Relaxed structures from a DFT study of the Frank partial of interstitial type in InAs (F-43m)

They can include metastable forms and reference structures, such as a clean host or a free molecule. Learned potentials proposed many of the starting structures, and made any amorphous part.

A clean dipole's atoms and cell (156 As and 156 In atoms), relaxed in r2SCAN:
312
Lattice="22.4424 -22.8241 0.0516 22.6901 22.8241 -0.0529 0 0 8.6403" pbc="T T T"
As 20.855 -10.92 0.033
In 23.382 -10.097 0.046
As 8.532 -8.628 0.025
As 15.835 -7.555 0.035
In 10.89 -7.301 0.038
In 18.334 -6.583 0.048
As 15.912 3.215 0.031
In 18.468 4.026 0.045
As 26.192 6.607 0.034
As 18.532 6.686 0.034
As 10.982 7.299 0.005
In 21.084 7.468 0.032
In 28.696 7.57 0.012
In 13.535 7.948 0.032
As 21.127 10.113 0.007
As 28.738 10.261 -0.011
As 13.523 10.622 0.042
In 23.652 10.953 -0.002
In 16.092 11.234 0.015
As 23.672 13.594 -0.03
As 16.101 13.873 -0.006
In 18.659 14.531 -0.023
As 28.408 -11.305 0.054
In 30.993 -10.753 0.079
As 30.958 -8.08 0.094
As 23.419 -7.459 0.062
In 33.52 -7.466 0.133
In 25.98 -6.721 0.079
As 11.036 -4.623 0.078
As 26.031 -4.057 0.1
As 18.387 -3.924 0.059
In 28.596 -3.304 0.126
In 13.34 -3.133 0.076
In 20.927 -3.058 0.073
As 13.396 -0.387 0.112
As 21.001 -0.404 0.088
In 23.543 0.422 0.117
In 15.913 0.519 0.068
As 23.616 3.079 0.071
As 31.303 3.08 0.075
In 26.165 3.938 0.078
As 33.508 -4.784 0.208
As 28.577 -0.593 0.209
As 9.87 -0.171 0.29
In 31.109 0.237 0.325
In 35.116 1.762 1.662
In 37.671 -1.215 2.014
As 37.687 1.37 1.975
In 42.383 2.255 2.042
In 22.446 21.519 2.046
As 22.116 -21.503 2.127
As 19.6 -17.939 2.134
As 2.213 -2.2 2.111
As 40.07 -2.17 2.075
As 8.993 -1.488 2.094
In 6.415 -1.167 2.104
As 6.534 1.382 2.091
In 4.156 2.301 2.101
As 12.125 3.489 2.15
As 34.922 4.317 2.084
In 7.137 5.301 2.109
In 37.305 5.494 2.064
In 32.296 8.151 2.11
As 32.408 10.82 2.126
In 27.438 11.071 2.148
As 19.901 13.638 2.138
As 27.472 13.73 2.129
In 22.418 14.458 2.13
In 29.889 14.883 2.124
As 22.419 17.09 2.1
In 24.897 17.99 2.103
As 26.961 -17.957 2.164
In 22.069 -17.055 2.15
As 29.611 -14.896 2.194
As 14.597 -14.714 2.153
As 22.082 -14.43 2.172
In 17.042 -13.655 2.163
In 24.598 -13.627 2.183
As 32.194 -11.797 2.237
As 17.074 -11.012 2.181
As 24.623 -11 2.203
In 12.065 -10.672 2.189
In 27.191 -10.343 2.218
In 19.574 -10.079 2.191
As 12.174 -8 2.213
As 27.201 -7.69 2.238
As 19.617 -7.433 2.208
In 14.553 -6.73 2.201
In 22.15 -6.581 2.221
As 37.337 -5.372 2.16
As 7.218 -5.309 2.159
In 39.906 -4.775 2.15
In 9.599 -4.075 2.196
As 14.613 -4.034 2.224
As 22.208 -3.933 2.236
In 17.116 -3.043 2.223
As 17.189 -0.373 2.232
In 19.72 0.482 2.24
In 12.009 0.755 2.167
As 19.755 3.14 2.214
As 27.46 3.052 2.244
In 22.316 3.95 2.225
In 29.995 3.987 2.226
In 14.686 4.214 2.189
As 22.367 6.602 2.196
As 29.994 6.724 2.175
As 14.729 6.908 2.196
In 24.902 7.463 2.19
In 17.285 7.622 2.192
In 9.783 8.345 2.174
As 24.94 10.118 2.161
As 17.32 10.277 2.177
In 19.871 11.003 2.166
In 12.314 11.648 2.206
In 14.878 14.828 2.153
As 34.728 -8.505 2.283
In 29.768 -7.033 2.253
As 29.786 -4.347 2.283
In 24.766 -3.139 2.259
As 24.812 -0.476 2.285
In 27.344 0.373 2.349
In 32.349 -3.673 2.394
As 32.272 -0.956 2.533
As 10.015 -0.112 3.765
In 34.451 0 3.793
In 8.147 1.767 4.081
In 38.824 2.238 4.132
As 36.32 -1.836 4.18
In 41.251 -1.278 4.221
As 41.246 1.334 4.19
As 8.373 4.371 4.249
As 38.625 4.829 4.221
As 21.235 20.61 4.182
In 23.195 -20.578 4.318
As 23.268 -17.95 4.315
In 18.379 -17.052 4.29
In 25.759 -17.113 4.339
As 18.346 -14.434 4.319
In 20.839 -13.551 4.331
As 13.365 -11.415 4.339
In 15.776 -10.227 4.346
As 8.535 -8.612 4.334
In 36.112 -4.427 4.318
In 3.257 -1.29 4.34
As 13.431 -0.387 4.281
As 3.163 1.314 4.287
In 10.993 4.607 4.321
In 33.496 4.745 4.262
As 10.991 7.305 4.343
As 33.588 7.435 4.262
In 28.697 7.573 4.333
In 35.949 8.751 4.266
As 21.126 10.113 4.329
As 28.739 10.265 4.309
In 23.651 10.952 4.321
In 16.095 11.236 4.337
In 31.111 11.549 4.286
As 23.671 13.592 4.295
As 16.102 13.875 4.314
In 18.66 14.532 4.296
In 26.163 14.495 4.293
As 26.141 17.123 4.269
As 18.68 17.15 4.26
In 21.18 17.977 4.251
As 25.821 -14.507 4.351
In 28.406 -13.95 4.365
As 28.408 -11.309 4.38
As 20.854 -10.92 4.35
In 30.992 -10.754 4.394
In 23.381 -10.098 4.361
As 30.957 -8.08 4.412
As 15.837 -7.555 4.365
As 23.419 -7.459 4.379
In 10.87 -7.229 4.363
In 25.979 -6.721 4.397
In 18.335 -6.583 4.369
In 5.897 -4.72 4.355
As 10.97 -4.529 4.387
As 26.03 -4.057 4.419
As 18.39 -3.924 4.386
In 28.595 -3.305 4.446
In 13.323 -3.116 4.361
In 20.929 -3.057 4.397
As 5.72 -2.13 4.386
As 20.997 -0.403 4.403
In 23.54 0.422 4.435
In 15.929 0.518 4.405
As 23.616 3.079 4.389
As 31.302 3.078 4.396
As 15.912 3.215 4.359
In 26.165 3.939 4.397
In 18.466 4.027 4.374
As 26.193 6.608 4.353
As 18.532 6.687 4.355
In 21.084 7.468 4.355
In 13.54 7.955 4.358
As 13.526 10.627 4.365
In 33.519 -7.468 4.453
As 33.507 -4.786 4.527
As 28.576 -0.594 4.529
In 31.107 0.236 4.642
In 35.144 1.766 5.995
In 37.699 -1.215 6.331
As 6.824 1.425 6.328
As 37.715 1.371 6.292
As 40.106 -2.164 6.394
In 7.079 -1.11 6.381
In 4.366 2.226 6.406
In 42.331 2.268 6.366
As 34.927 4.319 6.405
In 7.162 5.255 6.439
In 37.311 5.493 6.387
In 32.294 8.152 6.427
As 32.406 10.82 6.443
As 27.5 13.751 6.45
In 29.929 14.915 6.447
As 22.389 17.073 6.418
In 24.867 17.956 6.42
As 24.745 20.586 6.384
In 22.324 21.517 6.37
As 22.046 -21.51 6.454
As 26.994 -18.004 6.484
As 19.587 -17.928 6.454
In 22.059 -17.05 6.471
As 29.623 -14.928 6.517
As 14.6 -14.714 6.478
As 22.076 -14.426 6.493
In 17.047 -13.661 6.483
In 24.589 -13.613 6.504
As 17.078 -11.018 6.504
As 24.621 -10.989 6.523
In 12.064 -10.673 6.491
In 27.19 -10.336 6.537
In 19.577 -10.081 6.512
As 12.175 -8.001 6.504
As 19.619 -7.435 6.529
In 14.546 -6.711 6.521
In 22.151 -6.583 6.541
As 37.345 -5.367 6.481
As 7.338 -5.261 6.493
In 39.914 -4.768 6.471
As 14.584 -4.01 6.532
In 17.102 -3.042 6.541
In 12.211 0.476 6.49
As 19.767 3.141 6.534
As 12.039 3.315 6.477
In 22.324 3.954 6.545
In 29.994 3.986 6.547
In 14.614 4.144 6.509
As 22.374 6.606 6.516
As 29.993 6.723 6.495
As 14.696 6.856 6.516
In 24.908 7.469 6.511
In 17.259 7.589 6.513
In 9.783 8.368 6.492
As 24.949 10.126 6.481
As 17.302 10.251 6.498
In 19.855 10.984 6.487
In 27.448 11.087 6.469
In 12.317 11.655 6.527
As 19.885 13.621 6.459
In 22.4 14.443 6.45
In 14.883 14.833 6.473
As 32.195 -11.782 6.557
As 34.732 -8.499 6.604
As 27.201 -7.685 6.557
In 29.769 -7.034 6.574
As 29.786 -4.347 6.603
In 9.704 -3.863 6.599
As 22.211 -3.935 6.556
In 24.767 -3.139 6.58
As 24.81 -0.476 6.605
As 17.205 -0.372 6.56
In 19.733 0.483 6.564
As 27.458 3.052 6.564
In 32.349 -3.675 6.713
As 9.775 -1.154 6.682
In 27.343 0.373 6.669
As 32.265 -0.957 6.852
In 34.451 -0.008 8.096
As 5.749 -2.106 8.44
As 36.325 -1.836 8.486
In 3.277 -1.293 8.525
As 3.186 1.314 8.539
As 41.241 1.332 8.529
In 38.819 2.234 8.47
As 38.627 4.825 8.546
In 23.214 -20.579 8.586
As 23.269 -17.95 8.625
In 18.379 -17.052 8.62
In 25.76 -17.113 8.628
As 18.346 -14.435 8.645
In 5.883 -4.697 8.607
In 36.113 -4.426 8.636
In 41.247 -1.279 8.569
In 7.993 1.737 8.629
As 8.364 4.335 8.618
In 10.984 4.602 8.62
In 33.496 4.751 8.58
As 33.587 7.441 8.581
In 35.945 8.764 8.585
In 31.111 11.538 8.607
In 26.165 14.499 8.603
As 18.681 17.15 8.583
As 26.137 17.128 8.581
In 21.181 17.975 8.581
As 21.23 20.608 8.555
As 25.822 -14.506 8.656
In 28.407 -13.945 8.667
In 20.839 -13.551 8.655
As 13.353 -11.399 8.658
In 15.772 -10.227 8.661

A clean dipole's atoms and cell (156 As and 156 In atoms), relaxed in r2SCAN:
312
Lattice="22.4838 -22.8081 0.0046 22.6346 22.8081 0.2137 0 0 8.6403" pbc="T T T"
In 13.912 -14.06 0.047
As 14.002 -11.399 0.029
In 16.42 -10.228 0.042
As 9.177 -8.629 0.008
In 8.615 1.731 0.05
In 23.88 -20.572 0.129
As 23.928 -17.944 0.086
In 26.417 -17.107 0.094
In 19.04 -17.046 0.078
As 26.474 -14.501 0.076
As 19.001 -14.43 0.058
In 29.058 -13.94 0.083
In 21.493 -13.547 0.061
In 6.523 -4.701 0.065
In 3.91 -1.299 0.141
As 3.81 1.307 0.127
As 8.979 4.329 0.065
In 11.599 4.591 0.093
In 36.743 -4.428 0.195
As 6.381 -2.112 0.236
In 34.106 4.74 0.246
In 31.706 11.522 0.224
As 24.264 13.577 0.192
In 19.253 14.513 0.167
In 26.755 14.481 0.214
As 19.269 17.13 0.21
As 26.722 17.109 0.239
In 21.768 17.955 0.225
In 41.87 -1.285 0.295
As 41.858 1.325 0.336
As 39.234 4.816 0.301
As 34.19 7.428 0.25
As 21.811 20.587 0.26
As 36.95 -1.84 0.37
In 39.436 2.226 0.387
In 35.072 -0.013 0.748
As 32.871 -0.962 1.945
As 10.403 -1.158 2.002
In 10.34 -3.867 2.087
In 32.978 -3.678 2.086
In 27.962 0.368 2.115
As 20.248 -17.921 2.246
In 22.718 -17.044 2.24
As 30.274 -14.922 2.235
As 15.256 -14.712 2.208
As 22.73 -14.421 2.225
In 17.701 -13.659 2.218
In 25.241 -13.609 2.227
As 32.839 -11.778 2.222
As 17.726 -11.017 2.201
As 25.267 -10.987 2.215
In 12.714 -10.673 2.194
In 27.835 -10.334 2.219
In 20.223 -10.081 2.207
As 35.369 -8.497 2.196
As 12.817 -8.003 2.184
In 7.884 -7.912 2.171
As 27.839 -7.684 2.205
As 20.259 -7.436 2.196
In 30.406 -7.034 2.207
In 15.187 -6.715 2.184
In 22.79 -6.585 2.201
As 7.977 -5.264 2.18
As 30.416 -4.348 2.183
As 15.218 -4.015 2.177
As 22.843 -3.938 2.191
In 25.398 -3.143 2.185
In 17.734 -3.048 2.185
As 2.689 -2.244 2.227
As 25.431 -0.481 2.164
As 17.829 -0.38 2.174
In 12.833 0.463 2.226
In 20.355 0.475 2.185
As 28.07 3.046 2.227
As 20.38 3.132 2.22
As 12.652 3.301 2.239
In 22.937 3.944 2.226
In 15.226 4.131 2.223
As 5.167 4.812 2.235
In 7.777 5.246 2.242
As 15.303 6.843 2.222
In 17.865 7.575 2.242
In 10.392 8.357 2.226
In 12.919 11.642 2.212
As 22.715 -21.502 2.26
In 20.31 -20.548 2.287
In 7.708 -1.114 2.296
As 7.448 1.419 2.35
In 4.99 2.218 2.261
In 30.604 3.977 2.262
As 22.98 6.596 2.26
As 30.597 6.712 2.319
In 25.512 7.458 2.283
As 25.548 10.113 2.317
As 17.902 10.236 2.264
In 20.454 10.968 2.292
In 28.045 11.072 2.346
As 20.478 13.604 2.327
In 15.478 14.816 2.293
As 37.975 -5.37 2.351
As 35.537 4.304 2.424
In 32.897 8.137 2.403
As 33.001 10.805 2.39
As 28.091 13.735 2.368
In 22.992 14.425 2.351
As 22.976 17.054 2.388
In 25.452 17.936 2.398
In 18.06 18.036 2.373
In 22.902 21.495 2.446
As 40.73 -2.169 2.469
In 38.323 -1.221 2.525
In 37.918 5.481 2.458
As 38.335 1.364 2.565
In 35.764 1.755 2.852
In 31.726 0.234 4.153
As 14.014 -11.415 4.349
As 9.18 -8.613 4.339
As 16.478 -7.557 4.342
In 34.156 -7.466 4.345
In 11.513 -7.232 4.324
As 34.14 -4.785 4.275
In 6.536 -4.726 4.317
As 11.607 -4.534 4.3
As 26.661 -4.058 4.347
As 19.022 -3.928 4.342
In 29.225 -3.305 4.338
In 13.958 -3.124 4.347
In 21.56 -3.062 4.349
As 6.352 -2.137 4.288
In 3.89 -1.297 4.325
As 29.196 -0.596 4.256
As 21.62 -0.408 4.347
In 24.161 0.416 4.332
In 16.552 0.507 4.328
In 23.862 -20.57 4.396
As 23.927 -17.943 4.396
In 26.418 -17.107 4.383
In 19.04 -17.046 4.408
As 26.473 -14.502 4.381
As 19.001 -14.43 4.383
In 13.915 -14.072 4.366
In 29.057 -13.945 4.384
In 21.493 -13.548 4.385
As 29.053 -11.305 4.378
As 21.501 -10.917 4.371
In 31.636 -10.751 4.383
In 16.424 -10.228 4.357
In 24.027 -10.096 4.376
As 31.595 -8.079 4.371
As 24.059 -7.458 4.364
In 26.617 -6.721 4.364
In 18.975 -6.586 4.354
As 14.054 -0.397 4.436
As 3.788 1.306 4.379
As 24.229 3.071 4.384
As 31.914 3.071 4.413
As 16.526 3.203 4.375
In 26.777 3.931 4.392
In 19.079 4.016 4.377
As 8.987 4.365 4.434
In 11.607 4.596 4.391
As 26.797 6.598 4.442
As 19.138 6.674 4.401
As 11.6 7.294 4.377
In 21.689 7.455 4.42
In 14.148 7.943 4.378
As 14.127 10.614 4.376
In 16.695 11.221 4.423
In 36.743 -4.429 4.513
In 29.3 7.561 4.479
As 21.725 10.098 4.452
As 29.336 10.252 4.506
In 24.249 10.936 4.476
In 31.706 11.532 4.545
As 24.263 13.575 4.508
As 16.697 13.859 4.453
In 19.254 14.514 4.489
In 26.754 14.477 4.524
As 19.268 17.131 4.533
In 41.873 -1.284 4.644
In 8.767 1.761 4.599
In 34.107 4.734 4.565
As 39.233 4.819 4.625
As 34.191 7.422 4.569
As 26.726 17.104 4.55
In 21.767 17.957 4.555
As 21.815 20.588 4.633
As 36.946 -1.84 4.675
As 41.862 1.327 4.675
In 39.44 2.23 4.725
As 10.643 -0.106 4.919
In 35.073 -0.006 5.051
As 32.878 -0.96 6.264
In 32.979 -3.676 6.406
In 27.963 0.368 6.435
As 15.253 -14.711 6.533
As 22.736 -14.425 6.545
In 17.697 -13.653 6.538
In 25.251 -13.623 6.547
As 32.839 -11.794 6.543
As 17.722 -11.012 6.523
As 25.269 -10.997 6.535
In 12.715 -10.672 6.498
In 27.836 -10.341 6.538
In 20.221 -10.079 6.528
As 35.365 -8.503 6.516
As 12.817 -8.002 6.475
In 7.844 -7.943 6.494
As 27.839 -7.689 6.525
As 20.257 -7.434 6.516
In 30.405 -7.033 6.527
In 15.194 -6.734 6.505
In 22.788 -6.583 6.521
As 7.857 -5.312 6.515
As 30.416 -4.348 6.503
In 10.237 -4.077 6.489
As 15.248 -4.04 6.487
As 22.84 -3.936 6.511
In 25.396 -3.142 6.506
In 17.749 -3.05 6.504
As 25.433 -0.481 6.483
As 17.812 -0.38 6.503
In 20.342 0.474 6.51
In 12.627 0.747 6.545
As 28.072 3.046 6.547
As 20.369 3.131 6.539
In 22.928 3.94 6.546
In 15.3 4.202 6.543
As 15.337 6.895 6.541
In 10.392 8.333 6.544
In 12.915 11.634 6.533
As 22.785 -21.494 6.587
In 20.363 -20.561 6.61
As 20.261 -17.932 6.566
In 22.728 -17.049 6.56
As 30.262 -14.889 6.557
As 2.848 -2.205 6.554
As 9.623 -1.493 6.582
In 7.044 -1.176 6.571
As 7.156 1.372 6.588
In 4.779 2.292 6.566
As 12.739 3.48 6.565
In 30.606 3.978 6.582
As 5.135 4.858 6.555
In 7.752 5.292 6.573
As 22.973 6.591 6.58
As 30.597 6.713 6.638
In 25.506 7.451 6.603
In 17.891 7.609 6.563
As 25.538 10.105 6.638
As 17.92 10.263 6.584
In 20.47 10.987 6.613
As 20.495 13.621 6.648
In 15.473 14.81 6.613
As 37.967 -5.374 6.672
As 35.531 4.302 6.745
In 32.898 8.136 6.72
As 33.003 10.804 6.706
In 28.035 11.056 6.666
As 28.063 13.713 6.689
In 23.01 14.44 6.671
As 23.005 17.071 6.707
In 18.052 18.029 6.693
In 25.482 17.97 6.716
As 40.694 -2.175 6.788
In 38.295 -1.221 6.842
In 37.912 5.481 6.781
In 23.026 21.497 6.77
As 38.306 1.362 6.882
In 35.736 1.751 7.185
As 10.494 -0.177 8.391
In 31.727 0.235 8.471
In 11.533 -7.303 8.649
As 34.14 -4.783 8.594
As 11.671 -4.626 8.609
In 13.974 -3.137 8.632
As 29.197 -0.595 8.577
As 14.021 -0.394 8.603
As 29.053 -11.301 8.703
As 21.502 -10.917 8.688
In 31.637 -10.751 8.698
In 24.028 -10.096 8.691
As 31.595 -8.078 8.689
As 16.476 -7.558 8.671
As 24.059 -7.458 8.681
In 34.156 -7.464 8.664
In 26.618 -6.721 8.682
In 18.974 -6.587 8.675
As 26.662 -4.058 8.666
As 19.02 -3.928 8.67
In 29.226 -3.305 8.658
In 21.558 -3.063 8.672
As 21.624 -0.41 8.663
In 24.164 0.415 8.65
In 16.535 0.511 8.666
As 24.229 3.071 8.701
As 31.915 3.072 8.734
As 16.526 3.205 8.703
In 26.777 3.93 8.711
In 19.081 4.015 8.707
As 19.139 6.674 8.723
As 11.591 7.288 8.716
In 21.689 7.455 8.743
In 14.143 7.936 8.704
As 14.124 10.608 8.699
In 16.693 11.218 8.745
As 26.797 6.597 8.761
In 29.3 7.558 8.8
As 21.726 10.099 8.773
As 29.335 10.248 8.826
In 24.25 10.938 8.8
As 16.695 13.857 8.774

A clean dipole's atoms and cell (156 As and 156 In atoms), relaxed in r2SCAN:
312
Lattice="22.4841 -22.8086 0.0034 22.6346 22.8086 0.2144 0 0 8.6403" pbc="T T T"
As 13.701 -11.414 0.027
In 16.111 -10.227 0.035
As 8.866 -8.612 0.017
In 23.549 -20.569 0.074
As 23.614 -17.942 0.074
In 26.104 -17.106 0.061
In 18.727 -17.045 0.086
As 26.16 -14.501 0.059
As 18.687 -14.429 0.061
In 21.179 -13.546 0.063
As 13.741 -0.396 0.116
As 3.474 1.308 0.058
As 8.673 4.367 0.113
In 36.43 -4.428 0.192
In 33.793 4.735 0.244
As 33.877 7.423 0.248
In 31.393 11.534 0.224
As 23.949 13.577 0.187
In 18.94 14.516 0.169
In 26.44 14.479 0.204
As 18.955 17.133 0.213
As 26.412 17.105 0.23
In 21.453 17.959 0.235
In 41.56 -1.283 0.323
In 8.453 1.764 0.278
As 38.919 4.821 0.304
In 36.236 8.737 0.259
As 21.501 20.59 0.314
As 36.632 -1.839 0.355
As 41.548 1.328 0.355
In 39.126 2.232 0.404
As 10.329 -0.103 0.597
In 34.76 -0.005 0.729
As 32.565 -0.959 1.943
In 32.665 -3.674 2.084
In 27.65 0.369 2.114
As 19.947 -17.931 2.244
In 22.415 -17.048 2.238
As 29.948 -14.888 2.235
As 14.939 -14.71 2.211
As 22.422 -14.424 2.223
In 17.383 -13.652 2.216
In 24.937 -13.622 2.225
As 32.525 -11.793 2.221
As 17.408 -11.011 2.201
As 24.956 -10.996 2.213
In 12.401 -10.671 2.176
In 27.522 -10.34 2.216
In 19.907 -10.078 2.206
As 35.052 -8.502 2.195
As 12.503 -8.001 2.153
As 27.526 -7.687 2.203
As 19.944 -7.433 2.195
In 30.092 -7.031 2.206
In 14.881 -6.733 2.183
In 22.475 -6.581 2.199
As 7.544 -5.31 2.194
As 30.102 -4.346 2.182
In 9.923 -4.076 2.167
As 14.934 -4.038 2.165
As 22.526 -3.934 2.19
In 25.082 -3.141 2.184
In 17.435 -3.048 2.182
As 2.534 -2.204 2.233
As 25.119 -0.479 2.162
As 17.499 -0.379 2.181
In 20.028 0.476 2.188
In 12.313 0.749 2.225
In 4.465 2.294 2.246
As 27.758 3.047 2.226
As 20.055 3.132 2.218
As 12.425 3.482 2.244
In 22.615 3.942 2.225
In 14.986 4.204 2.222
As 4.821 4.859 2.234
As 15.023 6.897 2.221
In 17.577 7.61 2.242
In 10.079 8.334 2.223
In 12.602 11.636 2.213
As 22.472 -21.493 2.265
As 9.309 -1.491 2.259
In 6.731 -1.174 2.25
As 6.842 1.374 2.267
In 30.292 3.98 2.261
In 7.438 5.294 2.252
As 22.659 6.593 2.26
As 30.283 6.715 2.317
In 25.192 7.453 2.282
As 25.224 10.107 2.317
As 17.606 10.264 2.264
In 20.156 10.989 2.293
In 27.722 11.058 2.346
As 20.181 13.623 2.328
In 15.159 14.812 2.293
As 37.654 -5.373 2.351
In 40.222 -4.778 2.377
As 35.218 4.303 2.424
In 32.585 8.138 2.399
As 32.69 10.806 2.385
As 27.749 13.715 2.369
In 22.696 14.442 2.351
In 30.165 14.867 2.387
As 22.691 17.073 2.387
In 25.169 17.972 2.396
As 40.381 -2.174 2.467
In 37.981 -1.22 2.522
In 42.684 2.248 2.503
In 37.599 5.483 2.46
In 22.712 21.499 2.451
As 37.993 1.364 2.561
In 35.422 1.752 2.863
As 10.179 -0.176 4.069
In 31.414 0.236 4.15
As 13.689 -11.398 4.347
As 8.863 -8.627 4.327
As 16.163 -7.557 4.349
In 33.843 -7.463 4.343
In 11.22 -7.302 4.328
As 33.827 -4.781 4.273
As 11.358 -4.624 4.288
As 26.349 -4.057 4.345
As 18.706 -3.927 4.348
In 28.912 -3.303 4.337
In 13.66 -3.136 4.31
As 28.883 -0.593 4.255
As 13.707 -0.393 4.281
As 21.31 -0.409 4.341
In 23.851 0.417 4.329
In 16.221 0.512 4.344
In 23.566 -20.571 4.448
As 23.615 -17.943 4.405
In 26.104 -17.105 4.412
In 18.727 -17.045 4.397
As 26.161 -14.5 4.394
As 18.687 -14.429 4.376
In 28.744 -13.939 4.401
In 21.179 -13.546 4.379
As 28.74 -11.3 4.381
As 21.189 -10.916 4.366
In 31.324 -10.749 4.377
In 16.106 -10.227 4.36
In 23.714 -10.095 4.369
As 31.282 -8.077 4.367
As 23.745 -7.457 4.36
In 26.304 -6.72 4.361
In 18.661 -6.585 4.353
In 6.209 -4.7 4.384
In 21.245 -3.062 4.351
As 3.496 1.308 4.447
In 8.301 1.732 4.369
As 23.916 3.073 4.38
As 31.601 3.074 4.413
As 16.212 3.206 4.382
In 26.463 3.932 4.39
In 18.767 4.016 4.386
As 8.665 4.33 4.385
In 11.285 4.592 4.412
As 26.483 6.599 4.441
As 18.825 6.675 4.402
As 11.277 7.289 4.395
In 21.375 7.457 4.423
In 13.829 7.937 4.383
As 13.81 10.61 4.378
In 16.379 11.22 4.424
In 36.43 -4.427 4.515
In 3.596 -1.298 4.46
In 28.986 7.56 4.479
As 21.412 10.1 4.453
As 29.021 10.25 4.506
In 23.936 10.94 4.479
In 31.393 11.524 4.543
As 23.951 13.579 4.512
As 16.382 13.858 4.453
In 18.939 14.515 4.488
In 26.442 14.483 4.533
As 18.955 17.132 4.531
In 21.454 17.957 4.546
As 6.067 -2.11 4.555
In 41.556 -1.284 4.615
In 33.793 4.741 4.565
As 38.921 4.817 4.62
As 33.877 7.429 4.569
In 36.233 8.75 4.58
As 26.408 17.111 4.559
As 21.497 20.589 4.581
As 36.636 -1.839 4.69
As 41.544 1.326 4.655
In 39.122 2.228 4.707
In 34.758 -0.012 5.067
As 10.09 -1.157 6.32
As 32.558 -0.96 6.265
In 10.026 -3.866 6.405
In 32.665 -3.676 6.405
In 27.649 0.369 6.434
As 14.942 -14.711 6.527
As 22.416 -14.42 6.543
In 17.388 -13.658 6.536
In 24.928 -13.608 6.545
As 32.526 -11.777 6.541
As 17.412 -11.016 6.519
As 24.954 -10.985 6.534
In 12.401 -10.672 6.513
In 27.521 -10.333 6.537
In 19.91 -10.08 6.525
As 35.056 -8.495 6.515
As 12.504 -8.002 6.502
As 27.525 -7.682 6.524
As 19.945 -7.435 6.514
In 30.093 -7.032 6.526
In 14.874 -6.714 6.502
In 22.476 -6.584 6.519
As 7.663 -5.262 6.499
As 30.102 -4.347 6.502
As 14.905 -4.014 6.495
As 22.529 -3.936 6.51
In 25.084 -3.141 6.504
In 17.42 -3.047 6.504
As 2.375 -2.243 6.547
As 25.117 -0.479 6.483
As 17.515 -0.378 6.493
In 12.521 0.464 6.545
In 20.041 0.477 6.504
As 27.757 3.047 6.546
As 20.067 3.134 6.539
In 22.623 3.946 6.545
In 14.912 4.133 6.542
As 14.989 6.844 6.542
In 10.078 8.358 6.545
In 12.605 11.644 6.532
As 22.401 -21.501 6.578
As 19.934 -17.92 6.564
In 22.405 -17.043 6.558
As 29.961 -14.92 6.553
In 7.395 -1.113 6.616
In 4.676 2.22 6.581
As 12.338 3.303 6.558
In 30.291 3.979 6.581
As 4.854 4.814 6.554
In 7.463 5.248 6.561
As 22.666 6.597 6.58
As 30.283 6.714 6.638
In 25.199 7.459 6.602
In 17.551 7.577 6.562
As 25.234 10.115 6.637
As 17.589 10.237 6.584
In 20.14 10.97 6.612
As 20.165 13.606 6.648
In 15.164 14.818 6.613
As 37.662 -5.368 6.671
In 40.231 -4.771 6.697
As 7.134 1.421 6.669
As 35.223 4.306 6.743
In 32.583 8.139 6.722
As 32.688 10.807 6.709
In 27.732 11.074 6.665
As 27.777 13.737 6.688
In 22.678 14.427 6.671
In 30.205 14.899 6.704
As 22.662 17.056 6.709
In 25.139 17.938 6.718
As 40.417 -2.167 6.789
In 38.009 -1.22 6.845
In 42.631 2.262 6.82
In 37.605 5.482 6.777
In 22.589 21.497 6.767
As 38.021 1.365 6.885
In 35.45 1.756 7.17
In 31.412 0.235 8.473
In 11.199 -7.231 8.643
As 33.827 -4.783 8.594
In 6.222 -4.724 8.636
As 11.293 -4.533 8.618
As 6.038 -2.136 8.607
In 3.576 -1.295 8.645
As 28.882 -0.594 8.576
In 16.238 0.509 8.647
In 28.744 -13.944 8.703
As 28.739 -11.303 8.696
As 21.188 -10.916 8.689
In 31.323 -10.75 8.702
In 23.713 -10.095 8.694
As 31.281 -8.077 8.689
As 16.164 -7.556 8.661
As 23.745 -7.457 8.682
In 33.843 -7.465 8.664
In 26.304 -6.719 8.683
In 18.661 -6.585 8.672
As 26.348 -4.057 8.666
As 18.709 -3.926 8.661
In 28.912 -3.304 8.657
In 13.645 -3.123 8.665
In 21.246 -3.061 8.667
As 21.306 -0.407 8.666
In 23.848 0.417 8.651
As 23.916 3.073 8.703
As 31.6 3.072 8.733
As 16.212 3.205 8.694
In 26.463 3.932 8.712
In 18.765 4.018 8.696
In 11.294 4.598 8.71
As 18.825 6.676 8.721
As 11.286 7.296 8.696
In 21.375 7.456 8.74
In 13.835 7.945 8.697
As 13.813 10.616 8.696
In 16.382 11.223 8.743
As 26.484 6.6 8.762
In 28.986 7.563 8.798
As 21.412 10.1 8.771
As 29.023 10.254 8.826
In 23.935 10.938 8.796
As 16.383 13.861 8.774

The stacking fault alone (7 As and 7 In atoms), relaxed in r2SCAN:
14
Lattice="3.7414 0 2.1601 0 24.7161 0 0 0 4.3201" pbc="T T T"
In 2.182 9.27 2.16
As 2.182 11.916 2.16
In 2.182 19.858 2.16
As 2.182 22.512 2.16
As 3.429 1.321 4.32
In 0.935 2.208 4.32
As 0.935 4.862 4.32
In 3.429 5.744 4.32
As 3.429 8.389 4.32
In 0.935 12.798 4.32
As 0.935 15.444 4.32
In 3.429 16.326 4.32
As 3.429 18.971 4.32
In 3.429 23.393 4.32
